Relaxed point defects in KGaS2 (I-42d)

Each is one defect in a periodic cell, named by the atoms that it adds and removes. Nearby atoms may have rearranged, and its site needn't be the most stable one. Unless it was free, the lattice is the bulk crystal's, which may come from another functional.

S in place of one Ga atom (Ga11K12S25, charge +2, atomic moments summing to 0.7 μB), loosely relaxed in r2SCAN:
48
Lattice="-6.9146 0 8.4268 -6.9146 0 -8.4268 -3.4573 -10.372 -4.2134" pbc="T T T"
S -8.529 -6.116 -9.916
S -7.837 -1.506 -7.459
S -7.888 -8.492 -7.14
Ga -6.749 -3.404 -6.37
Ga -13.767 -10.366 -6.263
K -10.458 -6.856 -6.307
S -8.806 -4.161 -5.788
S -12.047 -9.316 -5.231
S -5.212 -2.337 -5.145
S -5.366 -9.227 -4.961
K -13.893 -6.935 -4.358
K -7.238 -6.643 -4.288
Ga -10.38 -3.45 -4.245
K -6.883 -0.019 -3.786
S -11.306 -5.368 -3.424
S -16.408 -8.791 -3.246
S -4.6 -5.205 -3.229
S -9.254 -8.728 -3.064
S -9.349 -1.884 -2.942
K -13.629 -3.518 -2.259
K -13.821 -10.356 -2.134
Ga -10.359 -6.98 -2.129
Ga -3.661 -6.909 -2.101
Ga -3.469 -0.027 -2.049
K -6.863 -3.486 -1.846
S -8.628 -5.915 -1.09
S -12.074 -7.981 -1.001
S -5.161 -1.089 -1.012
S -5.128 -8.033 -0.853
S -11.941 -1.092 -0.792
K -3.304 -3.562 -0.268
K -10.382 -10.357 -0.201
Ga -13.836 -6.924 -0.062
Ga -6.939 -6.93 0.045
K -10.184 -3.531 0.073
Ga -6.874 -0.013 0.063
S -12.795 -5.037 0.782
S -5.872 -5.128 0.989
S -7.986 -8.691 1.116
S -7.951 -1.7 1.12
K -10.508 -6.916 1.961
Ga -6.912 -3.455 2.137
K -3.443 -0.049 2.239
S -8.716 -4.524 3.082
S -5.279 -2.406 3.334
S -10.411 -10.32 4.095
Ga -10.345 -3.447 4.225
S -9.264 -1.714 5.325

K in place of one S atom (Ga12K13S23, charge +3), loosely relaxed in r2SCAN:
48
Lattice="-6.9146 0 8.4268 -6.9146 0 -8.4268 -3.4573 -10.372 -4.2134" pbc="T T T"
K -9.822 -8.822 -11.453
S -8.714 -6.044 -9.803
Ga -6.977 -6.819 -8.46
S -8.029 -8.579 -7.473
S -7.872 -1.537 -7.196
Ga -6.948 -10.158 -6.291
Ga -6.757 -3.382 -6.318
K -10.294 -6.994 -5.979
S -8.447 -4.497 -5.276
S -4.948 -2.311 -5.282
S -12.157 -9.445 -5.222
S -5.156 -9.175 -5.234
K -13.758 -6.972 -4.35
Ga -10.258 -3.537 -4.284
K -6.937 -6.867 -3.928
K -6.902 -0.159 -3.831
S -11.314 -5.333 -3.373
S -9.332 -8.739 -3.116
S -4.595 -4.941 -3.082
S -9.386 -1.789 -3.127
K -13.642 -3.708 -2.358
Ga -10.387 -6.979 -2.119
Ga -10.449 -0.069 -2.124
K -6.989 -3.404 -1.94
Ga -4.052 -6.114 -1.275
S -5.188 -8.019 -1.057
S -12.192 -7.927 -1.097
S -5.096 -1.032 -1.082
S -8.657 -5.928 -1.042
S -12.174 -0.9 -0.82
K -10.324 -10.362 -0.339
K -10.34 -3.388 -0.255
Ga -7.006 -7.062 0.017
Ga -6.881 -0.076 -0.025
K -3.273 -3.296 0.281
S -12.822 -4.956 0.717
S -5.702 -5.318 0.84
S -7.881 -1.877 0.962
S -8.075 -8.65 1.193
K -10.472 -6.692 1.731
K -10.174 -0.057 1.918
Ga -6.786 -3.536 2.045
K -3.478 -0.016 2.169
S -5.079 -2.493 3.086
S -8.501 -4.528 3.246
Ga -10.183 -3.365 4.308
S -9.062 -1.607 5.62
Ga -7.532 -0.764 7.565

Ga in place of one S atom (Ga13K12S23, charge -1), relaxed in r2SCAN:
48
Lattice="-6.9146 0 8.4268 -6.9146 0 -8.4268 -3.4573 -10.372 -4.2134" pbc="T T T"
S -8.588 -5.961 -9.547
K -10.424 -10.253 -8.415
Ga -6.917 -0.181 -7.966
S -8.089 -2.155 -7.7
S -7.902 -8.769 -7.521
S -5.956 -5.381 -7.08
K -10.208 -6.903 -6.674
Ga -6.84 -10.36 -6.287
Ga -13.79 -10.346 -6.271
Ga -7.08 -3.571 -6.281
S -11.937 -9.282 -5.408
S -5.36 -2.321 -5.375
S -5.16 -9.419 -5.104
S -8.762 -4.576 -5.092
K -13.57 -6.676 -4.476
Ga -3.616 -3.346 -4.281
Ga -10.303 -10.341 -4.248
Ga -10.508 -3.432 -4.162
K -6.828 -6.899 -4.102
S -9.419 -1.548 -3.446
Ga -15.711 -8.673 -3.219
S -9.267 -8.627 -3.137
S -4.647 -4.86 -2.987
S -11.442 -5.065 -2.865
Ga -3.499 -6.842 -2.589
K -7.161 -3.268 -2.161
K -13.938 -3.393 -2.091
Ga -10.301 -6.896 -2.038
S -5.225 -7.896 -1.229
S -8.604 -5.805 -0.993
S -5.117 -1.059 -1.038
S -12.041 -1.035 -1.043
S -11.923 -7.979 -0.88
K -3.612 -3.65 -0.271
Ga -13.794 -6.948 -0.034
Ga -6.856 -6.904 -0.019
K -10.572 -3.546 0.157
K -10.233 -10.33 0.471
S -7.97 -1.816 0.777
S -7.886 -8.498 1.247
S -5.858 -5.207 1.179
K -3.406 -0.147 1.964
K -10.411 -6.998 2.078
Ga -7.024 -3.447 2.065
K -10.048 -0.14 2.359
S -8.848 -4.468 3.038
S -5.39 -2.396 3.262
S -9.33 -1.671 5.126

Ga in place of one S atom (Ga13K12S23, charge -3), relaxed in r2SCAN:
48
Lattice="-6.9146 0 8.4268 -6.9146 0 -8.4268 -3.4573 -10.372 -4.2134" pbc="T T T"
S -8.547 -5.737 -9.287
K -10.354 -10.217 -8.745
Ga -6.891 -6.926 -8.368
S -7.909 -2.079 -7.723
S -7.986 -8.723 -7.465
S -5.88 -5.477 -6.911
K -10.325 -6.881 -6.792
Ga -7.049 -3.596 -6.333
Ga -6.963 -10.314 -6.22
S -11.959 -9.3 -5.552
S -5.342 -2.431 -5.278
S -8.783 -4.601 -5.18
S -5.256 -9.456 -5.08
K -13.583 -6.76 -4.622
Ga -10.403 -10.321 -4.276
Ga -10.483 -3.408 -4.224
Ga -3.618 -3.422 -4.14
K -6.791 -6.885 -4.011
S -9.338 -1.537 -3.584
Ga -15.587 -8.673 -3.209
S -9.339 -8.612 -3.165
S -11.492 -5.067 -2.99
S -4.508 -4.987 -2.852
Ga -3.184 -7.036 -2.28
K -7.094 -3.303 -2.281
K -13.996 -3.414 -2.222
Ga -10.364 -0.01 -2.178
Ga -10.373 -6.87 -2.066
S -11.963 -1.281 -1.267
S -5.265 -7.859 -1.163
S -8.675 -5.754 -1.063
S -5.241 -1.08 -1.023
S -11.954 -7.952 -0.863
Ga -6.962 -6.916 -0.071
K -3.586 -3.511 -0.134
Ga -13.532 -0.019 0.196
K -10.596 -3.592 0.303
K -10.331 -10.356 0.461
S -8.082 -1.733 0.86
S -7.988 -8.559 1.126
S -5.961 -5.142 1.077
K -3.314 -0.083 1.892
Ga -7.046 -3.389 2.051
K -10.329 -7.084 2.488
K -10.161 -0.121 2.557
S -8.773 -4.429 3.14
S -5.332 -2.342 3.148
S -9.422 -1.665 5.227

Ga in place of one S atom (Ga13K12S23, charge -2, atomic moments summing to 0.4 μB), relaxed in r2SCAN:
48
Lattice="-6.9146 0 8.4268 -6.9146 0 -8.4268 -3.4573 -10.372 -4.2134" pbc="T T T"
S -8.597 -5.785 -9.289
K -10.38 -10.228 -8.651
Ga -6.887 -6.926 -8.381
Ga -6.724 -0.122 -8.178
S -7.962 -2.108 -7.706
S -7.957 -8.739 -7.482
S -5.888 -5.448 -6.954
K -10.289 -6.895 -6.709
Ga -6.912 -10.333 -6.259
Ga -7.045 -3.593 -6.305
S -11.961 -9.311 -5.509
S -5.333 -2.389 -5.312
S -8.765 -4.594 -5.154
S -5.23 -9.447 -5.085
K -13.563 -6.756 -4.575
Ga -10.367 -10.332 -4.272
Ga -10.485 -3.417 -4.218
Ga -3.607 -3.393 -4.19
K -6.812 -6.886 -4.021
S -9.361 -1.544 -3.544
Ga -15.667 -8.665 -3.214
S -9.325 -8.623 -3.152
S -11.47 -5.061 -2.955
S -4.544 -4.948 -2.896
Ga -3.296 -6.922 -2.316
K -13.997 -3.437 -2.192
K -7.106 -3.28 -2.226
Ga -10.365 -0.004 -2.155
Ga -10.347 -6.875 -2.06
S -12.03 -1.214 -1.252
S -5.253 -7.872 -1.167
S -8.631 -5.777 -1.06
S -5.182 -1.064 -1.029
S -11.957 -7.944 -0.879
K -3.608 -3.535 -0.146
Ga -6.925 -6.905 -0.039
K -10.589 -3.587 0.217
K -10.293 -10.344 0.391
S -8.046 -1.768 0.821
S -5.923 -5.168 1.117
S -7.964 -8.536 1.161
K -3.341 -0.097 1.909
Ga -7.035 -3.408 2.051
K -10.357 -7.057 2.411
K -10.123 -0.109 2.475
S -8.784 -4.445 3.121
S -5.334 -2.362 3.155
S -9.379 -1.66 5.183

Ga in place of one K atom (Ga13K11S24, charge +2), relaxed in r2SCAN:
48
Lattice="-6.9146 0 8.4268 -6.9146 0 -8.4268 -3.4573 -10.372 -4.2134" pbc="T T T"
S -8.487 -5.822 -9.507
S -11.662 -8.242 -8.847
S -7.894 -8.655 -7.744
S -8.021 -1.875 -7.471
Ga -11.203 -10.004 -7.277
Ga -7.018 -10.319 -6.537
Ga -6.854 -3.46 -6.354
Ga -14.109 -10.311 -6.287
K -10.105 -6.911 -6.255
S -12.258 -9.198 -5.313
S -5.419 -9.418 -5.163
S -8.588 -4.483 -5.239
S -5.287 -2.456 -5.075
Ga -10.371 -3.505 -4.357
K -6.853 -6.84 -4.305
Ga -10.516 -10.326 -4.185
Ga -3.56 -3.58 -4.114
K -13.727 -6.732 -3.952
S -9.241 -8.663 -3.368
S -9.326 -1.32 -3.373
S -16.283 -8.639 -3.335
S -4.514 -5.343 -2.893
S -11.207 -5.013 -2.913
S -2.575 -1.882 -2.913
K -7.057 -3.463 -2.52
Ga -10.151 -6.945 -2.116
K -13.797 -3.396 -2.095
K -6.755 -10.233 -2
Ga -3.255 -7.041 -1.964
S -5.96 -0.633 -1.91
S -11.968 -7.955 -1.212
S -8.244 -6.007 -1.249
S -12.087 -1.137 -0.894
K -3.599 -3.495 -0.155
Ga -13.634 -6.869 -0.073
Ga -0.117 -0.082 0.016
K -10.217 -3.681 0.053
Ga -6.818 -7.017 0.207
S -8.159 -8.667 0.972
S -7.971 -1.698 1.117
S -12.664 -5.272 1.204
S -5.813 -5.32 1.332
Ga -6.925 -3.491 2.174
K -10.597 -0.052 2.192
K -10.39 -7.036 2.432
S -5.147 -2.358 3.119
S -8.695 -4.515 3.201
K -7.109 -0.115 4.166

Ga in place of one K atom (Ga13K11S24, charge +1, atomic moments summing to 0.7 μB), relaxed in r2SCAN:
48
Lattice="-6.9146 0 8.4268 -6.9146 0 -8.4268 -3.4573 -10.372 -4.2134" pbc="T T T"
S -8.626 -5.842 -9.482
S -7.951 -1.906 -7.597
S -8.052 -8.761 -7.541
Ga -10.6 -10.181 -7.353
K -10.261 -6.743 -6.518
Ga -13.865 -10.316 -6.336
Ga -6.93 -3.493 -6.324
S -11.925 -9.273 -5.457
S -5.327 -9.416 -5.204
S -8.658 -4.492 -5.217
S -5.346 -2.446 -5.088
K -6.952 -6.919 -4.291
K -13.727 -6.842 -4.174
Ga -3.553 -3.542 -4.188
Ga -10.373 -3.408 -4.236
Ga -10.394 -10.36 -4.068
S -9.243 -1.481 -3.354
S -16.267 -8.601 -3.332
S -9.252 -8.699 -3.074
S -4.554 -5.286 -3.052
S -11.34 -5.058 -2.989
K -7.051 -3.534 -2.41
Ga -3.534 -0.06 -2.175
Ga -10.316 -6.911 -2.068
K -6.661 -10.358 -1.987
Ga -3.415 -7.003 -2.04
K -13.819 -3.396 -2.049
S -5.535 -1.003 -1.381
S -12.157 -7.971 -1.19
S -8.522 -5.91 -1.078
S -11.964 -1.077 -0.951
S -4.94 -8.069 -0.678
K -3.615 -3.405 -0.261
K -10.449 -10.341 -0.065
Ga -13.829 -6.922 -0.037
Ga -13.837 -0.062 -0.021
Ga -6.839 -6.926 0.087
K -10.35 -3.608 0.154
S -8.006 -8.602 1.098
S -5.871 -5.137 1.137
S -12.785 -5.342 1.23
S -8.058 -1.632 1.194
Ga -6.962 -3.414 2.17
K -10.386 -7.017 2.339
K -10.646 -0.036 2.301
S -8.713 -4.525 3.146
S -5.197 -2.333 3.185
S -9.39 -1.813 5.298

One K vacancy (Ga32K31S64, charge -1), relaxed in r2SCAN:
127
Lattice="0 -13.8293 8.4268 13.8293 0 8.4268 -13.8293 0 8.4268" pbc="T T T"
K -3.248 -0.064 2.26
S 1.634 -2.401 3.238
Ga 3.401 -3.466 4.206
Ga -3.466 -3.401 4.223
K 6.893 -0.017 4.278
S -2.374 -1.631 5.15
S 2.387 -5.201 5.304
S 4.481 -1.765 5.288
K 0.05 -3.241 6.141
Ga -3.415 -6.868 6.328
Ga 3.443 -0.01 6.332
K -6.949 -3.458 6.388
S -1.637 -5.813 7.318
S -5.184 -1.058 7.349
S 8.614 -1.069 7.307
S 1.772 -7.994 7.425
S 5.205 -5.872 7.363
S 1.824 -1.043 7.562
Ga -6.914 -6.915 8.431
Ga 0.027 -6.912 8.436
Ga 6.921 -6.916 8.441
K -3.444 -3.461 8.376
K 3.45 -3.526 8.425
K 10.311 -3.46 8.418
Ga 6.924 -0.01 8.423
K -3.434 -10.39 8.457
K -10.402 -3.458 8.504
Ga 0.009 -0.006 8.469
S 1.056 -12.034 9.294
S 12.797 -1.839 9.272
S 5.842 -1.757 9.43
S -1.042 -8.628 9.502
S 5.877 -8.647 9.495
S -5.888 -5.157 9.477
S 7.959 -5.195 9.514
S -1.052 -1.76 9.495
S -8.011 -1.664 9.516
S 1.076 -5.225 9.559
Ga -6.867 -10.405 10.525
Ga 0.023 -10.406 10.511
K -10.342 -6.955 10.541
K -3.46 -6.899 10.48
K 3.48 -6.946 10.541
Ga 6.892 -3.452 10.539
Ga 13.81 -3.457 10.52
Ga -6.957 -3.423 10.53
K 3.462 -0.025 10.534
Ga -0.002 -3.48 10.554
K 3.267 -13.791 10.73
S 1.782 -9.36 11.544
S 12.038 -4.494 11.54
S 5.222 -11.45 11.573
S -5.142 -9.317 11.56
S 8.652 -9.294 11.605
S -8.684 -4.507 11.566
S -1.738 -4.542 11.605
S 5.173 -4.532 11.588
S -5.209 -2.398 11.584
S 1.71 -2.416 11.631
S 8.616 -2.383 11.576
S -1.639 -11.448 11.653
Ga -10.349 -10.372 12.632
Ga -3.397 -10.369 12.616
Ga 3.477 -10.429 12.646
K 0.028 -6.961 12.602
K -6.901 -6.907 12.596
Ga -3.471 -3.462 12.627
K -6.869 -13.799 12.686
Ga 10.379 -10.354 12.659
K 6.931 -6.897 12.698
Ga 3.452 -3.472 12.654
S 2.399 -12.191 13.604
S -2.413 -1.716 13.643
S -4.468 -12.058 13.725
S 9.304 -12.085 13.691
S 4.515 -8.677 13.709
S -9.29 -8.638 13.679
S -2.382 -8.632 13.714
S 11.443 -8.623 13.712
S -4.523 -5.182 13.706
S 2.395 -5.2 13.72
S 4.541 -1.732 13.655
S 9.325 -5.122 13.759
K -0.044 -10.589 14.544
Ga -3.417 -13.822 14.746
K -6.88 -10.349 14.727
K -6.939 -3.468 14.726
K -0.024 -3.457 14.739
Ga -3.469 -0.001 14.727
Ga 3.492 -0.006 14.726
K -13.8 -10.374 14.753
K 6.942 -10.348 14.781
Ga 3.426 -6.959 14.752
Ga -10.366 -6.931 14.755
Ga -3.444 -6.904 14.755
S -8.584 -12.766 15.722
S 1.652 -8.033 15.725
S 5.218 -12.769 15.766
S 12.095 -12.787 15.769
S -5.176 -7.96 15.81
S 8.687 -7.936 15.827
S -1.742 -5.851 15.848
S 5.147 -5.89 15.829
S 1.761 -1.063 15.76
S -1.794 -12.793 15.974
Ga -6.899 -13.819 16.847
K -10.301 -10.397 16.848
K 3.442 -10.389 16.801
K -3.433 -10.327 16.825
Ga 0.013 -0.015 16.812
Ga -0.002 -6.939 16.861
S -5.824 -12.076 17.869
S 5.89 -8.686 17.879
S 8.026 -12.172 17.959
S 1.06 -12.093 17.952
S -1.062 -8.631 17.967
S 1.059 -5.247 17.969
K -3.469 -6.911 18.917
K -3.444 -13.822 18.953
Ga -6.883 -10.377 18.965
Ga 0.005 -10.365 18.991
S 5.209 -11.432 19.998
S 1.735 -9.301 20.046
S -1.714 -11.421 20.066
K -0.016 -6.873 21.021
K 0.014 -13.825 21.086
S 2.429 -12.106 22.097
